Relaxed structures: P42/mnm IrO2(100) on Fm-3m CeO2(110)

3 cells of IrO2(100) on 2 of CeO2(110), with [01-1] along [001]; the film is strained by −0.9% and −1.0% in the plane and +1.3% along its normal. The learned potential PET-MAD placed the film on the substrate, for up to three pairs of terminations. DFT then relaxed up to 6 Å on each side of the interface, with the rest of the substrate held and the rest of the film rigid, and the same atoms of each slab alone.

The strained slab of P42/mnm IrO2(100) alone (18 Ir and 36 O atoms), relaxed in r2SCAN+rVV10:
54
Lattice="0 5.4222 0 -7.6681 0 0 0 0 26.88" pbc="T T F"
O -4.217 1.331 6.846
O -6.773 3.139 6.846
O -1.661 4.946 6.846
Ir -2.533 1.001 7.758
Ir -5.089 2.809 7.758
Ir -7.646 4.616 7.758
O -0.7 0.881 8.567
O -3.256 2.688 8.567
O -5.812 4.495 8.567
O -5.799 1.798 9.247
O -0.687 3.605 9.247
O -3.243 5.412 9.247
Ir -5.071 0.119 10.025
Ir -7.626 1.926 10.025
Ir -2.514 3.733 10.025
O -6.861 0.301 10.878
O -1.749 2.108 10.878
O -4.305 3.916 10.878
O -4.3 1.21 11.462
O -6.856 3.018 11.462
O -1.744 4.825 11.462
Ir -2.517 1.02 12.308
Ir -5.073 2.828 12.308
Ir -7.629 4.635 12.308
O -0.739 0.823 13.168
O -3.295 2.63 13.168
O -5.851 4.437 13.168
O -5.851 1.728 13.714
O -0.739 3.536 13.714
O -3.295 5.343 13.714
Ir -5.073 0.122 14.573
Ir -7.629 1.93 14.573
Ir -2.517 3.737 14.573
O -6.853 0.317 15.44
O -1.741 2.124 15.44
O -4.297 3.932 15.44
O -4.298 1.22 15.992
O -6.854 3.027 15.992
O -1.742 4.835 15.992
Ir -2.513 1.034 16.857
Ir -5.069 2.842 16.857
Ir -7.625 4.649 16.857
O -0.713 0.869 17.692
O -3.269 2.676 17.692
O -5.825 4.483 17.692
O -5.839 1.757 18.274
O -0.727 3.565 18.274
O -3.283 5.372 18.274
Ir -5.095 0.099 19.133
Ir -7.651 1.906 19.133
Ir -2.539 3.713 19.133
O -6.681 0.568 20.147
O -1.569 2.376 20.147
O -4.125 4.183 20.147
